Relaxed point defects in HgMgO2 (R-3m)

Each is one defect in a periodic cell, named by the atoms that it adds and removes. Nearby atoms may have rearranged, and its site needn't be the most stable one. Unless it was free, the lattice is the bulk crystal's, which may come from another functional.

Hg in place of one O atom (Hg17Mg16O31, charge -2), loosely relaxed in r2SCAN:
64
Lattice="6.3985 -3.6942 -6.0139 0 7.3884 -6.0139 6.3985 3.6942 6.0139" pbc="T T T"
Hg 6.393 2.501 -10.761
O 6.398 2.023 -8.5
O 4.854 4.571 -8.079
O 7.944 4.572 -8.074
Hg 6.407 -2.852 -6.326
Hg 6.4 1.763 -6.052
Hg 1.785 4.509 -6.088
Hg 11.008 4.504 -6.088
Hg 4.756 -0.738 -5.963
Hg 8.048 -0.72 -5.96
Hg 4.865 4.528 -6.045
Hg 7.931 4.53 -6.043
Hg 3.121 7.363 -5.978
Hg 9.675 7.359 -5.977
Hg 3.215 1.802 -5.935
Hg 9.583 1.804 -5.934
Hg 6.398 7.364 -5.937
O 1.803 4.494 -4.066
O 10.995 4.488 -4.063
O 4.833 4.608 -4.035
O 7.962 4.605 -4.035
O 3.195 7.347 -3.985
O 9.603 7.344 -3.984
O 6.399 7.38 -3.963
O 4.763 -0.885 -3.918
O 8.035 -0.882 -3.914
O 3.208 1.798 -3.94
O 9.59 1.797 -3.938
O 6.398 1.831 -3.836
Mg 3.214 -1.849 -3.011
Mg 9.583 -1.847 -3.01
Mg 6.4 -1.694 -2.956
Mg 4.821 0.936 -2.96
Mg 7.975 0.937 -2.959
Mg 3.266 3.631 -2.983
Mg 6.397 3.639 -3.009
Mg 9.529 3.629 -2.981
Mg 4.836 6.425 -3.016
Mg 7.96 6.423 -3.016
Mg 6.398 9.237 -2.985
Mg 1.86 6.371 -2.809
Mg 10.937 6.371 -2.806
O 4.758 8.262 -2.053
O 8.037 8.261 -2.053
O 1.642 2.835 -2.011
O 4.805 2.763 -1.962
O 7.988 2.765 -1.96
O 11.155 2.831 -2.009
O 6.398 5.505 -2.013
O 3.181 -0.023 -1.948
O 6.397 0 -1.895
O 9.615 -0.02 -1.945
O 3.347 5.473 -1.937
O 9.451 5.47 -1.936
Hg 4.76 2.745 0.012
Hg 8.036 2.745 0.013
Hg 6.398 5.554 -0.027
O 4.75 2.722 1.987
O 8.049 2.722 1.988
O 6.4 5.596 1.956
Mg 4.809 4.596 2.999
Mg 7.987 4.597 2.999
Mg 6.398 7.375 3.015
O 6.397 3.65 3.781

Hg in place of one O atom (Hg17Mg16O31, charge +1, atomic moments summing to 0.8 μB), loosely relaxed in r2SCAN:
64
Lattice="6.3985 -3.6942 -6.0139 0 7.3884 -6.0139 6.3985 3.6942 6.0139" pbc="T T T"
Hg 6.393 2.898 -10.46
O 6.396 1.913 -8.046
O 4.845 4.566 -8.047
O 7.951 4.565 -8.047
Hg 6.411 -2.943 -6.519
Hg 4.715 -0.811 -5.963
Hg 8.082 -0.807 -5.962
Hg 6.397 1.844 -6.018
Hg 1.651 4.574 -6.024
Hg 4.821 4.601 -6.036
Hg 7.975 4.601 -6.036
Hg 11.143 4.574 -6.025
Hg 3.148 7.347 -5.979
Hg 9.65 7.347 -5.978
Hg 6.398 7.388 -5.984
O 4.792 -0.917 -3.963
O 8.007 -0.914 -3.962
O 3.2 1.822 -3.965
O 6.399 1.807 -4.03
O 9.599 1.822 -3.965
O 1.631 4.615 -3.999
O 4.795 4.593 -4.05
O 8.002 4.593 -4.05
O 11.165 4.613 -3.999
O 3.194 7.332 -3.979
O 9.605 7.331 -3.978
O 6.399 7.355 -4.008
Mg 6.398 9.18 -3.056
Mg 4.791 0.912 -2.974
Mg 8.006 0.913 -2.973
Mg 3.244 3.64 -2.987
Mg 9.552 3.639 -2.987
Mg 6.398 3.658 -3.026
Mg 4.848 6.424 -3.015
Mg 7.949 6.423 -3.015
Mg 3.201 9.216 -3.013
Mg 9.596 9.215 -3.013
Mg 6.399 -1.704 -2.916
Mg 1.887 6.369 -2.728
Mg 10.908 6.369 -2.724
O 3.174 -0.032 -1.958
O 9.622 -0.032 -1.956
O 4.827 2.738 -2.029
O 7.968 2.738 -2.028
O 1.613 2.811 -1.965
O 11.184 2.808 -1.965
O 6.398 5.491 -2.034
O 4.779 8.262 -1.996
O 8.017 8.262 -1.995
O 6.398 0.041 -1.949
O 3.361 5.436 -1.908
O 9.435 5.434 -1.908
Hg 4.794 2.711 -0.052
Hg 8.002 2.711 -0.051
Hg 6.399 5.546 -0.054
Hg 3.269 5.495 0.079
Hg 9.528 5.493 0.079
O 4.738 2.694 1.925
O 8.061 2.693 1.925
O 6.4 5.605 1.931
Mg 4.79 4.57 2.918
Mg 8.007 4.569 2.916
Mg 6.398 7.359 3.026
O 6.398 3.627 3.659

One O vacancy (Hg32Mg32O63, charge +2), loosely relaxed in r2SCAN:
127
Lattice="-12.797 0 0 -6.3985 -11.0825 0 -6.3985 -3.6942 12.0279" pbc="T T T"
Hg -19.198 -11.082 0.013
Hg -7.983 -8.313 0.001
Hg -4.818 -8.312 0.002
Hg -1.605 -2.751 0
Hg -11.196 -2.75 0.001
Hg -9.613 -0.007 0.001
Hg -3.188 -0.007 0
O -16.055 -11.092 1.998
O -12.796 -11.077 1.98
O -9.54 -11.091 1.997
O -17.639 -8.346 1.999
O -14.413 -8.315 1.97
O -11.183 -8.313 1.97
O -7.958 -8.346 1.998
O -15.997 -5.534 1.98
O -12.797 -5.518 1.971
O -9.597 -5.534 1.979
O -6.398 -5.536 1.988
O -8.002 -2.762 1.988
O -4.795 -2.762 1.988
O -14.382 -2.708 1.998
O -11.214 -2.707 1.998
Mg -16 -9.23 2.989
Mg -12.798 -9.228 2.986
Mg -9.595 -9.23 2.989
Mg -14.395 -6.462 2.988
Mg -11.199 -6.461 2.988
Mg -8.003 -6.43 3.007
Mg -4.792 -6.433 3.006
Mg -12.797 -3.686 2.991
Mg -9.575 -3.708 3.007
Mg -6.399 -3.687 3.012
Mg -3.22 -3.709 3.007
Mg -7.97 -0.926 3.006
Mg -4.827 -0.927 3.006
Mg -6.399 -9.04 3.156
Mg -11.033 -1.012 3.157
Mg -1.765 -1.013 3.156
O -17.666 -10.193 3.95
O -7.929 -10.194 3.949
O -12.798 -1.76 3.949
O -14.416 -10.16 4.007
O -11.177 -10.158 4.007
O -16.011 -7.395 4.008
O -12.795 -7.384 4.003
O -9.581 -7.393 4.007
O -14.391 -4.594 4.009
O -11.199 -4.593 4.008
O -7.999 -4.613 4.028
O -4.796 -4.615 4.03
O -6.399 -1.84 4.028
O -6.399 -7.292 4.071
O -9.519 -1.888 4.07
O -3.278 -1.888 4.071
Hg -19.196 -12.901 5.966
Hg -12.797 -12.93 6.021
Hg -20.775 -10.165 5.966
Hg -17.617 -10.165 5.967
Hg -14.402 -10.158 6.003
Hg -11.191 -10.158 6.004
Hg -16.002 -7.386 6.004
Hg -12.796 -7.383 5.999
Hg -9.592 -7.386 6.004
Hg -14.397 -4.606 6.005
Hg -11.196 -4.606 6.004
Hg -7.994 -4.61 6.021
Hg -4.807 -4.608 6.022
Hg -9.628 -12.942 6.06
Hg -6.399 -7.347 6.06
Hg -9.566 -1.861 6.06
O -22.391 -12.923 8.035
O -19.194 -12.93 7.956
O -15.996 -12.924 8.034
O -12.793 -12.931 8.015
O -14.393 -10.16 7.994
O -11.199 -10.161 7.994
O -20.8 -10.149 7.956
O -17.589 -10.15 7.957
O -19.195 -7.384 8.034
O -16.003 -7.376 7.994
O -12.799 -7.381 7.99
O -9.593 -7.379 7.993
O -17.601 -4.608 8.016
O -14.408 -4.61 7.995
O -11.19 -4.612 7.994
O -7.992 -4.611 8.014
Mg -23.967 -13.833 9.021
Mg -20.786 -13.849 9.017
Mg -14.419 -13.837 9.02
Mg -19.196 -11.078 8.991
Mg -16 -11.072 9.015
Mg -12.797 -11.071 9.023
Mg -9.593 -11.071 9.015
Mg -17.593 -8.314 9.015
Mg -14.395 -8.305 9.012
Mg -11.2 -8.305 9.01
Mg -8.003 -8.313 9.014
Mg -19.197 -5.565 9.021
Mg -15.99 -5.541 9.026
Mg -12.797 -5.538 9.012
Mg -9.604 -5.541 9.02
Mg -11.205 -2.768 9.015
O -20.786 -11.997 10.012
O -17.606 -11.998 10.013
O -14.397 -12.001 10.042
O -11.197 -11.999 10.043
O -19.197 -9.243 10.013
O -16.002 -9.235 10.021
O -12.798 -9.231 10.029
O -9.594 -9.234 10.022
O -17.594 -6.464 10.043
O -14.396 -6.462 10.03
O -11.199 -6.463 10.029
O -8.001 -6.463 10.042
O -15.993 -3.692 10.043
O -12.797 -3.687 10.022
O -9.6 -3.693 10.042
O -6.394 -3.691 9.986
Hg -19.196 -14.771 12.012
Hg -20.796 -12.002 12.002
Hg -17.596 -12 12.002
Hg -19.195 -9.232 12.003
Hg -15.998 -9.231 12.011
Hg -12.798 -9.227 12.02
Hg -9.597 -9.232 12.012
Hg -14.395 -6.462 12.02
Hg -11.201 -6.462 12.02

One O vacancy (Hg32Mg32O63, charge +1, atomic moments summing to 0.7 μB), relaxed in r2SCAN:
127
Lattice="-12.797 0 0 -6.3985 -11.0825 0 -6.3985 -3.6942 12.0279" pbc="T T T"
Hg -7.98 -8.316 0.003
Hg -4.816 -8.315 0.002
Hg -11.194 -2.749 0.003
Hg -1.605 -2.75 0.002
Hg -9.612 -0.009 0.002
Hg -3.185 -0.01 0.002
Hg -19.196 -11.081 0.156
O -16.027 -11.099 1.999
O -12.797 -11.077 1.976
O -9.568 -11.099 1.998
O -17.627 -8.326 1.999
O -14.405 -8.314 1.962
O -11.188 -8.314 1.962
O -7.966 -8.327 2
O -15.994 -5.539 1.976
O -12.797 -5.528 1.962
O -9.6 -5.54 1.975
O -6.398 -5.543 1.979
O -8.002 -2.766 1.979
O -4.795 -2.766 1.98
O -14.399 -2.733 1.998
O -11.197 -2.731 2
Mg -15.996 -9.233 2.979
Mg -12.797 -9.231 2.988
Mg -9.598 -9.233 2.979
Mg -14.395 -6.464 2.988
Mg -11.2 -6.464 2.988
Mg -8.006 -6.435 3.004
Mg -4.791 -6.434 3.003
Mg -12.798 -3.691 2.979
Mg -9.578 -3.712 3.003
Mg -6.399 -3.692 3.003
Mg -3.22 -3.713 3.004
Mg -7.97 -0.928 3.003
Mg -4.828 -0.929 3.004
Mg -6.398 -9.051 3.12
Mg -11.039 -1.012 3.121
Mg -1.76 -1.014 3.12
O -17.662 -10.195 3.938
O -7.931 -10.197 3.936
O -12.798 -1.765 3.936
O -14.414 -10.161 4.007
O -11.181 -10.16 4.007
O -16.008 -7.399 4.007
O -12.797 -7.387 3.999
O -9.587 -7.399 4.007
O -14.391 -4.6 4.007
O -11.203 -4.6 4.007
O -7.996 -4.614 4.026
O -4.803 -4.614 4.026
O -6.399 -1.849 4.026
O -6.399 -7.308 4.06
O -9.529 -1.884 4.06
O -3.269 -1.885 4.061
Hg -19.196 -12.9 5.952
Hg -12.797 -12.929 6.02
Hg -20.772 -10.17 5.952
Hg -17.618 -10.169 5.953
Hg -14.403 -10.156 6
Hg -11.191 -10.156 6
Hg -15.999 -7.392 6
Hg -12.797 -7.386 5.992
Hg -9.595 -7.392 6
Hg -14.393 -4.61 6
Hg -11.201 -4.609 5.999
Hg -7.996 -4.614 6.02
Hg -4.801 -4.614 6.02
Hg -6.398 -7.352 6.052
Hg -9.568 -1.862 6.052
Hg -3.228 -1.862 6.053
O -19.195 -12.932 7.946
O -20.799 -10.153 7.946
O -17.59 -10.153 7.947
O -22.395 -12.926 8.033
O -15.995 -12.927 8.032
O -12.797 -12.934 8.016
O -14.395 -10.161 7.99
O -11.198 -10.161 7.99
O -19.195 -7.384 8.033
O -16 -7.381 7.991
O -12.797 -7.385 7.984
O -9.594 -7.382 7.99
O -17.601 -4.611 8.016
O -14.401 -4.613 7.991
O -11.192 -4.613 7.99
O -7.991 -4.611 8.016
Mg -23.986 -13.846 9.036
Mg -14.404 -13.846 9.037
Mg -19.195 -11.079 8.984
Mg -15.995 -11.074 9.012
Mg -12.797 -11.077 9.018
Mg -9.598 -11.073 9.012
Mg -17.59 -8.311 9.012
Mg -14.395 -8.308 9.005
Mg -11.199 -8.308 9.005
Mg -8.004 -8.311 9.011
Mg -19.195 -5.547 9.036
Mg -15.994 -5.54 9.018
Mg -12.797 -5.541 9.004
Mg -9.6 -5.54 9.017
Mg -14.392 -2.772 9.011
Mg -11.202 -2.772 9.011
O -20.785 -11.998 10.004
O -17.605 -11.999 10.004
O -14.399 -11.997 10.042
O -11.195 -11.997 10.041
O -19.196 -9.243 10.004
O -16.001 -9.236 10.014
O -12.797 -9.229 10.022
O -9.594 -9.235 10.015
O -17.591 -6.467 10.042
O -14.393 -6.464 10.022
O -11.201 -6.465 10.022
O -8.004 -6.467 10.041
O -15.989 -3.693 10.041
O -12.797 -3.687 10.015
O -9.605 -3.694 10.041
O -6.399 -3.691 10.036
Hg -20.794 -12.003 11.997
Hg -17.596 -12.003 11.997
Hg -19.196 -9.234 11.997
Hg -15.998 -9.234 12.009
Hg -12.797 -9.23 12.014
Hg -9.596 -9.234 12.009
Hg -14.394 -6.463 12.014
Hg -11.2 -6.463 12.014
Hg -12.797 -3.69 12.009

One Hg vacancy (Hg31Mg32O64, charge -2), relaxed in r2SCAN:
127
Lattice="-12.797 0 0 -6.3985 -11.0825 0 -6.3985 -3.6942 12.0279" pbc="T T T"
Hg -7.94 -8.412 0
Hg -4.856 -8.41 0
Hg -14.408 -8.319 0.014
Hg -11.184 -8.319 0.015
Hg -12.796 -5.528 0.015
Hg -9.598 -5.542 0
Hg -3.199 -5.542 0
Hg -11.256 -2.671 -0.001
Hg -1.543 -2.673 -0.001
Hg -9.712 0 0
Hg -6.398 -0.001 0
Hg -3.086 0 0
O -19.195 -11.081 1.958
O -15.991 -11.075 1.993
O -12.796 -11.079 1.991
O -9.601 -11.076 1.993
O -17.587 -8.31 1.993
O -14.393 -8.309 2.005
O -11.199 -8.31 2.005
O -8.005 -8.312 1.993
O -15.993 -5.542 1.991
O -12.796 -5.543 2.005
O -9.6 -5.542 1.992
O -6.398 -5.545 1.975
O -14.393 -2.776 1.993
O -11.201 -2.776 1.993
O -8.002 -2.768 1.975
O -4.795 -2.768 1.975
Mg -20.708 -11.956 2.919
Mg -17.682 -11.956 2.918
Mg -19.195 -9.336 2.919
Mg -16.01 -9.243 3.007
Mg -12.796 -9.24 3.008
Mg -9.583 -9.244 3.007
Mg -14.4 -6.463 3.008
Mg -11.193 -6.463 3.008
Mg -7.991 -6.48 2.995
Mg -4.805 -6.48 2.995
Mg -12.797 -3.678 3.007
Mg -9.608 -3.681 2.995
Mg -6.399 -3.695 2.988
Mg -3.189 -3.68 2.995
Mg -8.014 -0.922 2.995
Mg -4.782 -0.922 2.995
O -14.389 -10.158 4.021
O -11.205 -10.159 4.022
O -15.991 -7.383 4.021
O -12.797 -7.389 4.023
O -9.603 -7.384 4.022
O -6.398 -7.397 4.016
O -14.4 -4.626 4.022
O -11.196 -4.625 4.022
O -7.995 -4.617 3.995
O -4.802 -4.617 3.994
O -6.398 -1.852 3.995
O -9.605 -1.844 4.016
O -3.192 -1.844 4.016
O -17.572 -10.146 4.052
O -8.022 -10.147 4.053
O -12.797 -1.875 4.052
Hg -19.196 -12.934 6.035
Hg -20.799 -10.158 6.036
Hg -17.59 -10.156 6.035
Hg -14.397 -10.162 6.013
Hg -11.196 -10.162 6.014
Hg -15.998 -7.388 6.013
Hg -12.797 -7.389 6.014
Hg -9.595 -7.39 6.014
Hg -6.398 -7.389 6.014
Hg -14.398 -4.616 6.014
Hg -11.197 -4.616 6.014
Hg -8.003 -4.621 5.992
Hg -4.794 -4.62 5.992
Hg -9.598 -1.847 6.014
Hg -6.398 -1.843 5.992
Hg -3.199 -1.848 6.014
O -22.402 -12.933 8.012
O -19.196 -12.925 8.033
O -15.989 -12.933 8.012
O -12.797 -12.903 7.975
O -20.792 -10.161 8.033
O -17.599 -10.16 8.033
O -14.398 -10.152 8.006
O -11.194 -10.152 8.006
O -19.195 -7.38 8.012
O -15.991 -7.393 8.005
O -12.797 -7.388 8.004
O -9.603 -7.394 8.006
O -17.572 -4.63 7.975
O -14.389 -4.618 8.006
O -11.205 -4.619 8.006
O -8.022 -4.631 7.975
Mg -20.812 -13.855 9.032
Mg -17.58 -13.855 9.032
Mg -22.405 -11.097 9.032
Mg -19.195 -11.083 9.04
Mg -15.986 -11.096 9.032
Mg -12.797 -11.1 9.021
Mg -20.789 -8.298 9.032
Mg -17.603 -8.297 9.032
Mg -14.401 -8.315 9.019
Mg -11.194 -8.315 9.019
Mg -16.011 -5.533 9.021
Mg -12.797 -5.537 9.02
Mg -9.584 -5.534 9.02
Mg -6.399 -5.442 9.109
Mg -7.912 -2.822 9.109
Mg -4.886 -2.822 9.109
O -14.392 -12.001 10.035
O -11.201 -12.001 10.035
O -15.994 -9.235 10.036
O -12.798 -9.234 10.022
O -9.601 -9.236 10.036
O -17.589 -6.466 10.034
O -14.395 -6.468 10.023
O -11.201 -6.468 10.023
O -8.007 -6.467 10.034
O -15.993 -3.702 10.034
O -12.798 -3.698 10.036
O -9.603 -3.703 10.035
O -20.799 -12.009 10.052
O -17.592 -12.009 10.052
O -19.196 -9.232 10.052
O -6.399 -3.696 10.07
Hg -12.798 -9.25 12.013
Hg -14.409 -6.459 12.013
Hg -11.186 -6.458 12.013

One Mg vacancy (Hg32Mg31O64, charge -2), relaxed in r2SCAN:
127
Lattice="-12.797 0 0 -6.3985 -11.0825 0 -6.3985 -3.6942 12.0279" pbc="T T T"
Hg -12.798 -11.075 0.016
Hg -14.417 -8.325 0.044
Hg -11.174 -8.325 0.045
Hg -15.99 -5.546 0.016
Hg -12.798 -5.516 0.045
Hg -9.604 -5.545 0.015
Hg -6.398 -5.541 0.012
Hg -7.997 -2.771 0.012
Hg -4.799 -2.771 0.012
O -19.195 -11.082 1.939
O -15.983 -11.079 1.972
O -12.797 -11.075 2.011
O -9.61 -11.079 1.972
O -17.586 -8.302 1.972
O -14.378 -8.301 2.042
O -11.217 -8.301 2.044
O -8.007 -8.302 1.971
O -12.797 -5.563 2.044
O -15.991 -5.544 2.011
O -9.604 -5.544 2.011
O -6.398 -5.539 2.003
O -14.401 -2.783 1.972
O -11.194 -2.782 1.972
O -7.996 -2.771 2.003
O -4.801 -2.771 2.003
Mg -14.4 -12 3.008
Mg -11.194 -12 3.008
Mg -15.996 -9.235 3.008
Mg -12.798 -9.229 3.035
Mg -9.598 -9.236 3.008
Mg -6.398 -9.242 2.98
Mg -17.593 -6.471 3.008
Mg -14.391 -6.469 3.035
Mg -11.204 -6.469 3.035
Mg -8.002 -6.471 3.008
Mg -15.99 -3.694 3.008
Mg -12.797 -3.694 3.008
Mg -9.605 -3.694 3.008
Mg -6.399 -3.694 3.008
Mg -11.203 -0.92 2.98
Mg -1.593 -0.92 2.98
O -17.615 -10.17 3.973
O -14.407 -10.169 4.044
O -11.189 -10.169 4.044
O -7.979 -10.171 3.972
O -16.01 -7.392 4.044
O -9.586 -7.392 4.043
O -6.399 -7.396 4.004
O -14.401 -4.606 4.044
O -11.194 -4.606 4.044
O -7.997 -4.617 4.013
O -4.801 -4.618 4.013
O -6.399 -1.85 4.013
O -12.797 -1.826 3.972
O -9.604 -1.845 4.004
O -3.194 -1.845 4.005
O -12.798 -7.39 4.076
Hg -14.394 -10.158 6.042
Hg -11.201 -10.159 6.042
Hg -17.576 -10.148 5.971
Hg -8.02 -10.145 5.97
Hg -15.994 -7.386 6.042
Hg -9.6 -7.385 6.042
Hg -6.398 -7.396 6
Hg -14.399 -4.621 6.042
Hg -11.196 -4.621 6.042
Hg -7.998 -4.617 6.004
Hg -4.8 -4.618 6.004
Hg -12.798 -1.873 5.971
Hg -9.604 -1.842 6
Hg -6.399 -1.848 6.003
Hg -3.193 -1.843 6
Hg -12.797 -7.388 6.065
O -19.194 -13.202 7.91
O -21.033 -10.02 7.909
O -17.363 -10.024 7.912
O -22.412 -12.938 7.986
O -15.979 -12.938 7.985
O -12.797 -12.934 7.987
O -14.357 -10.152 8.028
O -11.238 -10.154 8.028
O -19.194 -7.368 7.986
O -15.971 -7.356 8.028
O -12.797 -7.387 8.049
O -9.621 -7.356 8.028
O -14.413 -4.654 8.028
O -11.182 -4.653 8.028
O -17.6 -4.615 7.987
O -7.993 -4.614 7.987
Mg -20.778 -13.824 9.021
Mg -17.612 -13.825 9.021
Mg -22.362 -11.082 9.021
Mg -16.029 -11.083 9.022
Mg -12.797 -11.082 9.021
Mg -20.779 -8.34 9.021
Mg -17.613 -8.341 9.022
Mg -14.402 -8.315 9.039
Mg -11.192 -8.315 9.038
Mg -15.996 -5.541 9.022
Mg -12.797 -5.535 9.038
Mg -9.598 -5.541 9.022
Mg -6.398 -5.548 9.005
Mg -8.003 -2.767 9.005
Mg -4.794 -2.768 9.004
O -14.356 -12.011 10.015
O -11.237 -12.012 10.015
O -17.579 -6.428 10.015
O -8.013 -6.429 10.015
O -16.021 -3.726 10.015
O -9.574 -3.726 10.015
O -6.399 -3.695 9.995
O -21.028 -12.14 10.132
O -17.358 -12.145 10.134
O -15.979 -9.226 10.057
O -12.797 -9.231 10.056
O -9.616 -9.227 10.058
O -19.197 -8.962 10.133
O -14.392 -6.468 10.056
O -11.202 -6.468 10.056
O -12.798 -3.714 10.058
Hg -14.393 -12.006 12.001
Hg -11.201 -12.007 12.001
Hg -17.594 -6.461 12.001
Hg -8 -6.462 12.001
Hg -15.998 -3.697 12.002
Hg -9.596 -3.697 12.002
Hg -6.399 -3.694 11.978
